Relaxed structures from a DFT study of one CO2 molecule in hydrogenated amorphous silicon carbonitride (SiCN:H) with 21% H (modelled as Si46N32C26H28)

They can include metastable forms, forms that only their symmetry keeps from distorting, and reference structures, such as a clean host or a free molecule. Many lattices were held, and may come from another functional. Learned potentials proposed many of the starting structures, and made any amorphous part.

A cell of the film with one added CO2 (27 C, 28 H, 32 N, 2 O and 46 Si atoms), relaxed in r2SCAN+rVV10:
135
Lattice="11.2932 -0.0652 0.0186 -0.0687 11.1147 0.2766 0.0202 0.2723 11.0325" pbc="T T T"
N 8.823 1.58 0.222
C 5.49 1.439 0.435
N 8.21 5.873 0.415
Si 1.476 2.757 0.504
Si 6.873 9.154 0.645
N 2.662 10.996 0.554
Si 9.908 2.878 0.801
C 4.572 4.478 0.844
C 5.209 9.85 0.776
Si 2.952 5.448 0.917
N 11.072 10.87 0.906
H 10.822 7.312 0.977
N 11.23 6.407 1.203
Si 4.324 8.245 1.188
H 9.16 8.95 1.249
C 8.501 9.834 1.292
C 6.012 7.363 1.434
N 0.105 2.333 1.518
Si 4.58 2.728 1.513
C 2.824 2.251 1.603
Si 5.718 0.125 1.79
Si 5.655 5.385 1.936
Si 2.792 0.456 1.95
H 10.603 4.305 2.114
Si 8.376 5.386 2.1
Si 0.017 0.678 2.174
C 9.595 3.956 2.274
N 7.009 4.389 2.313
H 2.498 2.752 2.524
N 7.051 0.353 2.699
N 3.517 8.328 2.738
C 2.268 5.747 2.824
Si 0.408 6.254 2.817
N 1.437 0.114 2.949
Si 8.432 10.705 3.024
N 8.058 6.849 3.094
C 4.198 11.125 3.159
C 5.08 2.742 3.336
Si 6.335 7.341 3.301
C 9.926 0.739 3.356
H 11.208 4.943 3.389
C 5.045 5.986 3.506
Si 9.806 2.639 3.644
Si 6.861 3.248 3.626
Si 3.483 6.873 3.677
H 1.764 3.198 3.945
Si 4.126 9.47 3.872
C 10.77 7.327 4.074
N 5.791 8.808 4.134
H 11.219 8.329 4.151
Si 4.609 1.168 4.294
N 8.231 2.569 4.293
Si 4.849 4.336 4.346
Si 2.197 4.557 4.307
Si 8.9 7.626 4.383
C 8.583 9.563 4.607
Si 1.789 11.034 4.932
N 6.364 4.177 4.961
N 2.87 9.654 5.105
Si 6.77 9.794 5.218
C 3.009 1.24 5.317
N 10.529 3.04 5.35
C 5.918 0.305 5.371
H 2.589 2.233 5.441
N 3.572 4.444 5.437
N 1.092 5.209 5.364
Si 9.706 10.984 5.356
N 3.476 7.13 5.464
H 6.728 1.014 5.567
Si 0.077 6.591 5.61
N 7.948 6.791 5.658
Si 8.872 2.656 5.887
H 0.278 0.962 6.016
Si 7.085 5.248 5.965
C 0.205 11.015 5.978
H 3.25 0.892 6.336
Si 2.648 8.42 6.289
N 8.926 0.915 6.397
Si 0.27 4.12 6.403
H 7.763 7.445 6.423
Si 3.918 5.812 6.545
N 8.207 4.094 6.567
C 0.924 7.881 6.59
H 6.75 9.153 6.569
H 5.389 11.223 6.632
H 0.175 8.643 6.807
H 0.358 10.47 6.916
N 5.696 5.704 7.002
C 10.709 5.553 7.125
Si 9.254 4.697 7.735
O 9.249 8.752 7.697
N 1.18 3.602 7.949
Si 0.874 6.563 7.879
H 6.8 7.774 7.978
Si 8.878 1.124 8.13
C 2.746 5.976 8.068
C 3.254 8.805 8.084
H 4.356 8.857 8.149
C 9.672 2.825 8.337
Si 6.594 6.363 8.31
H 2.903 9.818 8.335
H 4.556 3.322 8.374
H 6.485 1.07 8.52
N 8.204 5.692 8.678
C 9.469 8.539 8.827
N 7.348 1.22 9.04
Si 2.526 4.395 8.968
H 4.315 0.384 9.167
H 9.05 2.935 9.229
Si 11.29 3.058 9.164
N 4.181 3.752 9.224
H 10.542 10.814 9.206
Si 2.689 7.46 9.337
H 7.158 8.975 9.288
N 9.636 11.169 9.506
C 0.831 7.172 9.581
H 1.059 10.646 9.622
N 5.868 6.166 9.833
H 0.328 8.109 9.77
O 9.707 8.332 9.946
N 1.056 2.091 10.107
Si 5.414 4.518 10.235
Si 8.437 4.952 10.224
N 7.112 8.593 10.218
N 7.044 3.805 10.324
C 10.31 4.373 10.41
Si 1.205 0.413 10.538
Si 7.177 2.104 10.573
H 4.404 6.977 10.615
Si 4.401 0.359 10.653
C 1.81 4.73 10.829
Si 0.289 5.817 10.767
Si 6.876 7.078 10.925
Si 9.551 0.229 10.981
C 3.46 7.361 11.044

A cell of the film with one added CO2 (27 C, 28 H, 32 N, 2 O and 46 Si atoms), relaxed in r2SCAN+rVV10:
135
Lattice="11.2932 -0.0652 0.0186 -0.0687 11.1147 0.2766 0.0202 0.2723 11.0325" pbc="T T T"
N 8.826 1.597 0.231
C 5.493 1.428 0.425
Si 1.472 2.771 0.49
N 8.263 5.817 0.451
N 2.682 10.987 0.523
Si 6.967 9.132 0.64
C 5.27 9.804 0.697
Si 9.911 2.884 0.816
C 4.554 4.477 0.843
Si 2.935 5.458 0.907
N 11.09 10.886 0.9
H 10.905 7.358 0.989
Si 4.326 8.222 1.146
N 11.224 6.417 1.208
H 9.228 8.985 1.308
C 8.549 9.855 1.329
C 5.976 7.302 1.401
N 0.111 2.343 1.514
Si 4.574 2.723 1.502
C 2.818 2.251 1.582
Si 5.739 0.106 1.759
Si 2.796 0.456 1.916
Si 5.633 5.369 1.944
H 10.601 4.301 2.143
Si 8.376 5.358 2.129
Si 0.027 0.692 2.167
C 9.596 3.944 2.301
N 6.995 4.383 2.339
H 2.493 2.74 2.51
N 7.054 0.355 2.69
N 3.494 8.315 2.69
C 2.261 5.75 2.822
Si 0.403 6.258 2.819
N 1.446 0.118 2.928
Si 8.444 10.725 3.039
N 8.052 6.86 3.066
C 4.203 11.115 3.112
C 5.066 2.736 3.333
Si 6.323 7.33 3.254
C 9.937 0.748 3.36
H 11.206 4.948 3.389
C 5.038 5.979 3.518
Si 6.844 3.24 3.646
Si 9.801 2.639 3.663
Si 3.478 6.876 3.666
Si 4.102 9.462 3.811
H 1.767 3.203 3.949
N 5.778 8.825 3.993
C 10.75 7.33 4.064
H 11.192 8.334 4.144
Si 4.614 1.146 4.267
N 8.222 2.564 4.305
Si 2.189 4.566 4.311
Si 4.829 4.331 4.362
Si 8.88 7.62 4.374
C 8.567 9.566 4.622
Si 1.791 11.036 4.908
N 6.332 4.144 4.996
N 2.859 9.648 5.064
Si 6.719 9.761 5.132
C 5.913 0.268 5.347
C 3.02 1.228 5.294
N 10.522 3.056 5.348
H 2.613 2.226 5.421
N 1.081 5.225 5.356
Si 9.711 11 5.361
N 3.554 4.461 5.456
N 3.465 7.151 5.458
H 6.73 0.965 5.555
Si 0.057 6.6 5.598
N 7.914 6.773 5.639
Si 8.869 2.669 5.897
H 0.288 0.972 5.995
Si 7.054 5.24 5.978
C 0.214 11.022 5.965
H 3.262 0.875 6.31
H 7.601 7.467 6.323
Si 2.618 8.437 6.271
H 6.531 8.923 6.337
N 8.955 0.938 6.408
Si 0.262 4.135 6.399
N 8.194 4.101 6.572
Si 3.897 5.845 6.558
C 0.891 7.898 6.576
H 5.377 11.177 6.601
H 0.134 8.652 6.795
H 0.377 10.485 6.906
N 5.684 5.733 7.026
C 10.684 5.559 7.101
Si 9.241 4.715 7.731
O 9.217 8.757 7.782
N 1.177 3.629 7.947
Si 0.815 6.582 7.87
C 8.26 9.414 7.948
H 6.786 7.806 8.027
Si 8.885 1.159 8.145
C 2.688 6.034 8.083
C 3.186 8.859 8.076
O 7.325 10.096 8.08
H 4.287 8.9 8.174
C 9.678 2.847 8.339
Si 6.607 6.394 8.332
H 2.84 9.881 8.292
H 4.553 3.379 8.365
H 6.526 0.946 8.599
N 8.205 5.692 8.699
N 7.359 1.323 9.038
Si 2.512 4.44 8.968
H 4.338 0.391 9.137
Si 0.004 3.136 9.144
H 9.055 2.958 9.23
N 4.175 3.813 9.213
H 10.459 10.677 9.2
Si 2.578 7.537 9.339
N 9.63 11.171 9.522
C 0.676 7.215 9.563
H 1.057 10.655 9.604
H 0.004 8.079 9.653
N 5.895 6.21 9.865
N 1.065 2.1 10.096
H 8.502 8.547 10.073
Si 5.409 4.557 10.239
Si 8.445 4.93 10.232
N 7.52 8.499 10.323
N 7.03 3.829 10.353
C 10.309 4.363 10.422
Si 1.215 0.421 10.515
H 4.344 6.985 10.539
Si 4.423 0.345 10.621
Si 7.174 2.131 10.578
C 1.79 4.755 10.817
Si 0.251 5.828 10.767
Si 9.567 0.258 10.99
Si 6.955 7.036 10.98
C 3.415 7.371 11.009

A cell of the film with one added CO2 (27 C, 28 H, 32 N, 2 O and 46 Si atoms), relaxed in r2SCAN+rVV10:
135
Lattice="11.2932 -0.0652 0.0186 -0.0687 11.1147 0.2766 0.0202 0.2723 11.0325" pbc="T T T"
N 8.833 1.571 0.204
C 5.496 1.424 0.419
N 8.269 5.829 0.449
Si 1.463 2.769 0.501
N 2.699 10.982 0.483
Si 6.97 9.15 0.636
Si 9.902 2.865 0.811
C 5.289 9.799 0.779
C 4.556 4.482 0.865
Si 2.938 5.467 0.922
N 11.09 10.877 0.873
H 10.8 7.314 1.014
N 11.206 6.403 1.22
Si 4.354 8.218 1.172
H 9.225 8.966 1.296
C 8.555 9.843 1.327
C 6.011 7.306 1.419
N 0.105 2.335 1.521
Si 4.577 2.721 1.505
C 2.82 2.236 1.581
Si 5.752 0.105 1.77
Si 2.803 0.431 1.887
Si 5.646 5.38 1.951
Si 0.017 0.676 2.142
H 10.597 4.281 2.141
Si 8.379 5.354 2.129
C 9.591 3.929 2.3
N 6.999 4.379 2.334
H 2.493 2.707 2.519
N 7.074 0.372 2.681
N 3.53 8.315 2.713
C 2.257 5.753 2.831
Si 0.397 6.245 2.825
Si 8.452 10.72 3.033
N 8.053 6.834 3.099
C 4.21 11.102 3.104
N 1.368 11.176 3.141
C 5.072 2.742 3.338
Si 6.331 7.329 3.292
C 9.943 0.744 3.359
H 11.205 4.932 3.396
C 5.034 5.983 3.523
Si 9.794 2.629 3.673
Si 6.852 3.246 3.653
Si 3.475 6.877 3.676
Si 4.13 9.459 3.844
H 1.778 3.198 3.959
C 10.755 7.322 4.061
H 11.203 8.325 4.134
N 5.795 8.796 4.118
Si 4.617 1.144 4.234
N 8.219 2.559 4.326
Si 2.189 4.563 4.322
Si 4.832 4.337 4.368
Si 8.89 7.619 4.383
C 8.589 9.557 4.607
Si 1.763 11.013 4.838
N 6.345 4.179 4.985
N 2.845 9.644 5.054
C 2.996 1.195 5.195
Si 6.776 9.773 5.201
C 5.897 0.25 5.326
N 10.517 3.044 5.373
N 1.077 5.219 5.367
Si 9.708 10.983 5.355
H 2.608 2.172 5.471
N 3.557 4.465 5.47
N 3.442 7.156 5.466
H 6.669 0.965 5.627
Si 0.052 6.594 5.598
N 7.935 6.796 5.671
H 0.291 0.98 5.937
Si 8.865 2.653 5.925
C 0.216 11.022 5.934
Si 7.058 5.254 5.992
H 3.219 0.658 6.118
Si 2.592 8.448 6.274
N 8.929 0.892 6.402
Si 0.252 4.141 6.419
H 7.705 7.473 6.407
H 5.32 11.098 6.542
N 8.177 4.093 6.59
Si 3.884 5.865 6.563
C 0.859 7.913 6.578
H 6.769 9.143 6.557
H 0.091 8.669 6.761
H 0.413 10.511 6.884
N 5.679 5.753 7.038
C 10.669 5.572 7.103
O 4.969 2.084 7.347
Si 9.236 4.709 7.734
C 3.926 1.746 7.758
Si 0.79 6.605 7.878
N 1.155 3.68 7.98
H 6.853 7.835 8.03
Si 8.889 1.084 8.136
C 2.664 6.071 8.085
C 3.161 8.881 8.078
O 2.887 1.393 8.152
H 4.262 8.917 8.176
C 9.677 2.807 8.318
H 4.603 3.885 8.285
Si 6.615 6.423 8.338
H 2.817 9.904 8.293
H 6.516 1.11 8.499
N 8.209 5.695 8.702
N 7.368 1.22 9.043
Si 2.482 4.504 9.004
H 9.018 2.942 9.18
Si 11.276 3.071 9.171
N 4.173 3.949 9.213
H 10.469 10.629 9.195
Si 2.564 7.561 9.353
N 9.609 11.081 9.5
H 4.497 11.241 9.467
C 0.66 7.224 9.578
H 8.17 8.809 9.643
H 1.043 10.668 9.58
H -0.014 8.082 9.695
N 5.916 6.224 9.877
N 1.036 2.112 10.112
Si 8.441 4.93 10.233
N 7.031 3.814 10.338
Si 5.419 4.588 10.271
N 7.421 8.555 10.275
C 10.294 4.353 10.417
Si 1.219 0.426 10.492
H 4.348 6.994 10.542
Si 4.468 0.29 10.648
Si 7.179 2.106 10.559
C 1.78 4.766 10.843
Si 0.234 5.826 10.776
Si 9.569 0.224 10.969
Si 6.98 7.073 10.964
C 3.424 7.383 11.021

A cell of the film with one added CO2 (27 C, 28 H, 32 N, 2 O and 46 Si atoms), relaxed in r2SCAN+rVV10:
135
Lattice="11.2786 -0.0256 -0.1867 -0.0251 11.1966 0.0234 -0.1869 0.023 10.8884" pbc="T T T"
N 6.58 1.043 0.202
Si 1.894 2.636 0.225
H 0.129 6.087 0.183
Si 4.713 0.846 0.315
Si 3.661 5.719 0.26
H 2.474 7.989 0.436
Si 7.074 5.443 0.479
C 0.837 1.102 0.625
Si 0.453 4.693 0.584
C 3.491 7.663 0.683
H 1.528 0.289 0.92
Si 9.094 2.972 0.916
N 7.674 3.91 1.005
C 2.302 4.416 1.013
Si 6.969 8.326 1.03
N 7.688 9.936 1.01
H 5.2 4.135 1.055
C 5.264 5.243 1.119
C 0.361 8.472 1.075
N 10.446 4.013 1.398
N 7.805 6.828 1.409
H 10.478 10.392 1.444
Si 10.719 0.648 1.623
H 4.535 0.944 1.771
H 7.139 3.643 1.829
Si 7.504 0.216 1.862
C 8.951 1.392 1.959
O 0.628 8.167 2.17
N 5.774 8.512 2.247
H 2.563 1.282 2.362
Si 4.066 8.216 2.399
Si 2.634 3.929 2.785
Si 5.189 5.473 2.99
C 2.722 2.074 3.087
Si 10.5 4.509 3.054
Si 8.133 6.41 3.099
H 9.438 8.995 3.303
N 9.864 6.096 3.387
N 3.392 9.581 3.372
C -0.047 1.052 3.511
N 6.948 5.127 3.476
N 4.17 6.884 3.461
H 3.655 1.881 3.611
Si 9.566 1.79 3.709
C 1.002 4.169 3.743
N 4.079 4.346 3.684
C 6.735 10.801 3.667
Si 6.561 8.853 3.767
N 9.326 3.507 3.894
Si 1.175 2.278 4.066
C 10.029 9.004 4.231
Si 4.751 10.428 4.293
H 7.077 2.735 4.469
C 7.616 7.519 4.479
Si 10.752 10.742 4.526
Si 7.776 4.022 4.588
Si 10.594 7.208 4.565
Si 2.538 9.623 5.01
H 5.523 2.954 5.124
Si 4.31 7.412 5.107
C 5.383 8.913 5.119
C 9.399 0.711 5.211
N 0.901 6.845 5.171
Si 1.186 5.144 5.286
Si 7.685 0.028 5.359
H 5.902 1.219 5.36
H 10.545 3.759 5.437
Si 4.198 4.635 5.412
C 3.628 11.16 5.529
Si 8.8 8.416 5.588
N 5.169 6.019 5.69
C 0.957 10.412 5.672
N 1.34 2.122 5.769
H 4.097 2.433 5.899
C 4.941 3.133 6.034
Si 6.821 6.393 5.962
Si 2.042 0.627 6.101
N 6.588 1.097 6.103
C 11.106 4.414 6.12
N 2.709 5.009 6.119
C 2.958 8.151 6.114
N 9.776 7.055 6.178
C 7.857 4.878 6.327
C 7.9 9.754 6.522
Si 6.226 9.022 6.705
Si 9.68 5.373 6.806
Si 1.434 7.434 6.792
H 3.559 8.576 6.93
Si 9.773 1.011 7.032
Si 0.706 3.026 7.087
Si 5.9 2.178 7.277
N 6.672 7.466 7.331
Si 3.983 10.999 7.329
H 8.445 1.269 7.559
Si 0.62 10.239 7.552
N 5.087 9.771 7.701
N 10.756 2.184 7.778
N 0.655 8.577 7.814
N 10.258 10.711 7.802
C 2.175 0.169 7.933
Si 2.631 4.976 7.893
N 1.4 6.16 7.975
C 4.639 1.279 8.182
C 2.143 3.258 8.199
Si 8.677 10.018 8.204
Si 7.733 4.388 8.258
N 9.459 4.581 8.423
H -0.126 8.203 8.35
N 6.987 2.793 8.492
H 5.386 9.869 8.657
Si 2.966 1.703 8.752
H 4.362 6.36 8.926
H 1.156 6.53 8.889
N 8.715 8.432 8.941
H 5.139 0.783 9.012
Si 7.218 7.477 8.976
Si 10.206 3.159 9.104
H 1.607 3.557 9.108
H 3.477 8.585 9.121
H 5.994 5.689 9.244
N 7.632 11.079 9.234
H 4.554 4.628 9.313
C 3.827 5.454 9.252
C 7.067 5.676 9.482
Si 7.538 1.588 9.696
H 9.227 8.423 9.825
N 9.039 2.387 10.169
N 0.326 3.539 10.237
C 6.154 8.413 10.18
Si 4.311 8.739 10.33
H 0.353 0.864 10.479
N 3.179 1.838 10.501
Si 6.543 10.363 10.463
N 4.706 10.442 10.659
O -0.053 8.783 10.851

A cell of the film with one added CO2 (27 C, 28 H, 32 N, 2 O and 46 Si atoms), relaxed in r2SCAN+rVV10:
135
Lattice="11.2786 -0.0256 -0.1867 -0.0251 11.1966 0.0234 -0.1869 0.023 10.8884" pbc="T T T"
H 0.131 6.09 0.138
N 6.584 1.053 0.165
Si 1.898 2.644 0.188
Si 3.664 5.729 0.222
Si 4.716 0.855 0.277
Si 7.078 5.452 0.442
H 2.479 8.003 0.396
Si 0.456 4.699 0.545
C 0.843 1.109 0.589
C 3.495 7.674 0.644
H 1.534 0.297 0.885
Si 9.098 2.98 0.878
N 7.678 3.918 0.967
H 5.203 4.146 1.017
C 2.306 4.426 0.975
Si 6.972 8.335 0.993
N 7.691 9.946 0.973
C 5.268 5.253 1.082
C 0.362 8.431 1.065
N 10.449 4.022 1.36
N 7.808 6.837 1.372
H 10.489 10.397 1.41
Si 10.725 0.654 1.586
H 4.538 0.953 1.733
Si 7.508 0.226 1.824
H 7.14 3.65 1.789
C 8.956 1.399 1.921
O 0.644 8.122 2.154
N 5.777 8.522 2.209
H 2.567 1.293 2.325
Si 4.07 8.226 2.361
Si 2.638 3.939 2.747
C 2.726 2.085 3.049
Si 10.503 4.518 3.017
Si 5.192 5.483 2.953
Si 8.136 6.419 3.063
H 9.441 9.006 3.266
N 3.394 9.591 3.334
N 6.951 5.137 3.439
N 9.867 6.105 3.351
N 4.173 6.894 3.423
C -0.042 1.061 3.474
H 3.658 1.891 3.574
N 4.082 4.356 3.646
C 6.738 10.81 3.629
Si 9.57 1.798 3.671
C 1.005 4.179 3.705
Si 6.564 8.863 3.73
N 9.33 3.516 3.856
Si 1.179 2.288 4.029
C 10.033 9.014 4.193
Si 4.754 10.439 4.255
H 7.08 2.745 4.432
C 7.619 7.529 4.442
Si 10.597 7.217 4.528
Si 10.756 10.751 4.489
Si 7.779 4.031 4.551
Si 2.541 9.633 4.973
H 5.522 2.961 5.085
N 0.904 6.855 5.136
Si 4.314 7.423 5.069
C 5.386 8.923 5.082
C 9.403 0.721 5.173
Si 1.189 5.155 5.249
Si 7.688 0.038 5.321
H 5.906 1.229 5.322
H 10.548 3.769 5.399
Si 4.201 4.646 5.375
C 3.631 11.17 5.492
Si 8.803 8.427 5.55
C 0.961 10.421 5.636
N 1.344 2.133 5.732
N 5.173 6.029 5.652
H 4.097 2.445 5.865
Si 6.825 6.403 5.925
C 4.943 3.143 5.997
Si 2.045 0.637 6.063
N 6.592 1.108 6.065
C 11.11 4.424 6.082
N 2.712 5.02 6.081
N 9.78 7.066 6.141
C 2.961 8.161 6.077
C 7.861 4.888 6.289
C 7.903 9.764 6.484
Si 6.23 9.032 6.668
Si 9.684 5.383 6.769
Si 1.437 7.444 6.756
H 3.562 8.586 6.893
Si 9.776 1.021 6.994
Si 0.709 3.037 7.05
Si 5.904 2.188 7.239
N 6.676 7.476 7.294
Si 3.986 11.01 7.291
H 8.449 1.28 7.521
Si 0.623 10.249 7.515
N 10.76 2.193 7.74
N 5.09 9.781 7.663
N 0.66 8.588 7.78
N 10.261 10.721 7.765
C 2.178 0.18 7.895
Si 2.635 4.986 7.856
N 1.403 6.17 7.939
C 4.643 1.289 8.144
C 2.147 3.268 8.161
Si 7.737 4.398 8.221
Si 8.68 10.028 8.166
H -0.12 8.214 8.317
N 9.464 4.589 8.386
N 6.991 2.803 8.455
H 5.391 9.885 8.618
Si 2.97 1.713 8.714
H 4.366 6.37 8.888
H 1.159 6.54 8.853
Si 7.222 7.487 8.938
N 8.719 8.443 8.905
H 5.142 0.793 8.974
Si 10.21 3.166 9.067
H 1.611 3.568 9.071
H 3.479 8.595 9.083
C 3.831 5.464 9.215
H 5.999 5.698 9.206
N 7.635 11.088 9.196
H 4.558 4.639 9.275
C 7.071 5.686 9.445
Si 7.541 1.598 9.658
H 9.226 8.437 9.791
N 9.042 2.395 10.131
C 6.157 8.422 10.142
N 0.33 3.544 10.2
Si 4.315 8.749 10.291
H 0.36 0.871 10.443
Si 6.547 10.372 10.425
N 3.184 1.848 10.463
N 4.71 10.452 10.62
O -0.067 8.746 10.845

A cell of the film with one added CO2 (27 C, 28 H, 32 N, 2 O and 46 Si atoms), relaxed in r2SCAN+rVV10:
135
Lattice="10.6766 -0.1583 -0.1676 -0.1569 11.6929 0.0446 -0.16 0.0459 11.3852" pbc="T T T"
H 2.197 1.453 0.241
Si 6.56 5.176 0.193
H 1.851 7.649 0.209
Si 3.737 9.565 0.194
C 6.696 11.183 0.193
O 9.22 2.787 0.341
C 3.672 11.359 0.324
H 7.453 0.374 0.447
H 1.195 4.718 0.418
Si 4.69 3 0.511
N 5.625 6.673 0.461
H 1.416 11.1 0.796
C 9.42 3.476 1.264
H 10.511 7.001 1.259
C 9.466 7.335 1.27
H 6.933 3.085 1.4
C 6.145 3.847 1.382
Si 9.348 9.148 1.441
N 4.896 9.088 1.545
H 9.866 0.628 1.685
N 3.865 2.131 1.768
Si 6.155 10.331 1.815
Si 3.959 0.406 2.026
H 8.928 6.691 1.963
Si 4.988 7.392 1.958
H 2.609 8.046 1.979
O 9.606 4.129 2.217
Si 1.038 11.162 2.204
H 2.611 6.335 2.309
H 0.537 1.836 2.409
H 5.906 4.115 2.414
C 7.751 9.533 2.39
C 0.058 0.856 2.516
C 3.14 7.269 2.538
N 0.088 9.734 2.456
H 6.267 0.865 2.621
H 3.908 2.655 2.648
H 6.933 6.067 2.7
C 5.643 0.023 2.976
H 3.835 4.827 2.995
H 8.066 10.344 3.082
N 2.527 11.495 3.139
C 6.277 6.738 3.27
Si 7.385 8.265 3.711
H 1.397 4.346 3.806
Si 10.394 8.969 3.848
N 3.916 4.845 4.01
Si 10.265 0.409 4.093
H 8.593 1.97 4.106
H 0.954 8.392 4.23
N 9.056 7.877 4.254
N 8.69 0.995 4.396
Si 2.928 7.684 4.377
H 1.422 1.994 4.673
Si 5.222 5.849 4.665
N 9.986 10.404 4.67
H 6.227 2 4.79
Si 2.327 4.94 4.802
Si 2.961 11.185 4.818
N 6.459 9.133 4.899
Si 5.86 0.569 4.97
C 3.282 9.39 5.093
N 0.662 1.612 5.234
N 1.798 6.59 5.196
N 4.38 7.205 5.164
H 7.527 6.552 5.602
Si 4.916 8.727 5.592
N 4.257 0.503 5.708
Si 8.773 7.282 5.864
N 1.747 11.147 6.004
Si 8.633 0.86 6.123
H 9.44 3.019 6.138
H 2.092 2.99 6.196
Si 9.977 9.86 6.344
C 7.074 -0.078 6.434
C 2.484 3.991 6.357
C 5.554 5.239 6.416
Si 7.003 9.713 6.462
H 6.508 4.716 6.579
N 9.95 6.279 6.641
Si 0.864 7.084 6.582
N 0.64 8.816 6.597
Si 2.161 9.618 6.577
Si 1.042 0.705 6.665
N 8.797 2.486 6.727
C 10.058 -0.116 6.948
C 8.548 8.843 6.934
Si 4.281 3.984 7.048
H 7.695 6.01 7.31
C 5.548 8.844 7.343
Si 4.125 1.006 7.495
N 4.96 2.501 7.671
Si 5.573 6.87 7.714
Si 2.05 4.74 8.053
C 2.192 1.011 8.176
C 7.336 6.523 8.198
Si 6.955 0.331 8.295
C 1.448 6.481 8.254
C 2.783 9.539 8.323
Si 8.923 2.727 8.438
Si 10.233 6 8.405
N 3.641 4.574 8.478
Si 8.239 8.055 8.614
Si 4.598 9.812 8.614
Si 9.844 -0.079 8.744
N 9.127 4.455 8.772
C 5.019 11.616 8.776
N 7.364 1.971 8.875
N 10.135 1.602 9.089
Si 1.938 11.028 9.099
N 8.079 11.072 9.133
Si 2.609 7.768 9.201
Si 5.848 2.709 9.266
N 1.255 3.853 9.284
C 4.42 6.929 9.253
Si 1.144 2.138 9.398
Si 7.649 5.164 9.369
C 9.8 7.49 9.525
N 0.315 10.685 9.503
Si 4.381 5.162 9.82
C 6.055 4.417 9.854
C 7.292 8.405 10.239
N 4.698 9.338 10.3
Si 0.059 9.2 10.421
Si 5.542 7.852 10.46
Si 5.116 0.231 10.645
N 5.085 1.974 10.646
Si 7.759 10.173 10.59
Si 1.89 3.896 10.949
C 1.912 8.531 10.913
N 1.63 2.207 11.037
N 7.955 5.652 11.003
Si 8.613 7.214 10.979
N 3.553 4.351 11.177
N 9.392 9.813 11.238

A cell of the film with one added CO2 (27 C, 28 H, 32 N, 2 O and 46 Si atoms), relaxed in r2SCAN+rVV10:
135
Lattice="10.6766 -0.1583 -0.1676 -0.1569 11.6929 0.0446 -0.16 0.0459 11.3852" pbc="T T T"
Si 6.573 5.176 0.19
H 1.854 7.646 0.209
Si 3.739 9.564 0.195
C 6.697 11.179 0.195
H 2.183 1.472 0.267
C 3.672 11.358 0.324
H 1.225 4.764 0.403
H 7.453 0.369 0.45
Si 4.71 2.997 0.512
N 5.633 6.672 0.464
H 1.416 11.104 0.796
H 7.003 3.097 1.344
H 10.491 6.969 1.284
C 9.455 7.332 1.274
C 6.185 3.833 1.372
Si 9.349 9.148 1.443
N 4.896 9.088 1.546
H 9.849 0.633 1.687
N 3.882 2.131 1.771
Si 6.155 10.329 1.818
O 9.847 3.929 1.858
Si 3.96 0.405 2.027
H 8.876 6.714 1.957
Si 4.989 7.392 1.958
H 2.609 8.045 1.978
Si 1.033 11.168 2.203
H 2.613 6.335 2.308
H 0.511 1.845 2.393
H 5.971 4.074 2.417
C 7.752 9.533 2.392
C 0.049 0.86 2.511
C 3.141 7.269 2.538
N 0.09 9.734 2.457
H 6.265 0.863 2.624
H 3.928 2.654 2.651
H 6.923 6.067 2.696
C 9.352 4.165 2.888
C 5.644 0.019 2.979
H 3.838 4.827 2.993
H 8.067 10.345 3.083
N 2.523 11.502 3.139
C 6.275 6.741 3.271
Si 7.387 8.265 3.714
H 1.4 4.347 3.812
O 8.84 4.385 3.92
Si 10.398 8.972 3.85
N 3.919 4.845 4.007
Si 10.266 0.41 4.09
H 8.545 1.948 4.117
H 0.959 8.394 4.23
N 9.061 7.876 4.253
N 8.687 0.98 4.404
Si 2.929 7.686 4.376
H 1.44 1.967 4.666
Si 5.225 5.849 4.665
N 9.991 10.405 4.672
H 6.235 1.995 4.792
Si 2.336 4.944 4.807
Si 2.962 11.187 4.818
N 6.462 9.133 4.901
Si 5.863 0.566 4.974
C 3.285 9.392 5.093
N 0.666 1.611 5.228
N 1.797 6.59 5.194
N 4.381 7.204 5.165
H 7.527 6.559 5.601
Si 4.918 8.727 5.593
N 4.259 0.504 5.709
Si 8.776 7.282 5.865
N 1.75 11.15 6.008
Si 8.636 0.855 6.131
H 9.36 3.065 6.12
H 2.095 2.992 6.192
Si 9.982 9.862 6.347
C 2.49 3.991 6.358
C 5.559 5.237 6.414
Si 7.005 9.711 6.465
C 6.919 11.611 6.486
H 6.516 4.716 6.572
N 9.954 6.28 6.643
Si 0.867 7.085 6.584
N 0.644 8.817 6.598
Si 2.165 9.62 6.579
Si 1.043 0.709 6.667
N 8.798 2.477 6.736
C 8.553 8.844 6.934
C 10.062 -0.114 6.955
Si 4.289 3.982 7.048
H 7.699 6.011 7.303
C 5.55 8.842 7.344
Si 4.128 1.005 7.497
N 4.967 2.498 7.67
Si 5.578 6.868 7.715
Si 2.057 4.739 8.054
C 2.192 1.013 8.181
C 7.341 6.523 8.193
Si 6.958 0.327 8.301
C 1.454 6.481 8.253
C 2.786 9.539 8.326
Si 8.927 2.726 8.441
Si 10.24 5.998 8.406
N 3.648 4.574 8.477
Si 8.244 8.055 8.613
Si 4.601 9.809 8.616
Si 9.849 -0.078 8.752
N 9.131 4.453 8.77
C 5.021 11.613 8.778
N 7.37 1.967 8.887
N 10.134 1.603 9.11
Si 1.942 11.031 9.105
N 8.084 11.07 9.137
Si 2.613 7.766 9.202
Si 5.852 2.706 9.265
N 1.262 3.855 9.285
C 4.425 6.927 9.254
Si 1.148 2.143 9.409
Si 7.653 5.164 9.364
C 9.806 7.49 9.525
N 0.32 10.685 9.508
Si 4.389 5.158 9.821
C 6.062 4.413 9.851
C 7.296 8.404 10.236
N 4.701 9.336 10.302
Si 0.064 9.198 10.422
Si 5.547 7.85 10.461
Si 5.117 0.228 10.646
N 5.09 1.969 10.644
Si 7.762 10.169 10.591
C 1.915 8.529 10.915
N 1.632 2.222 11.047
Si 1.899 3.911 10.956
N 7.957 5.656 10.991
Si 8.617 7.212 10.974
N 3.572 4.346 11.18
N 9.395 9.809 11.24
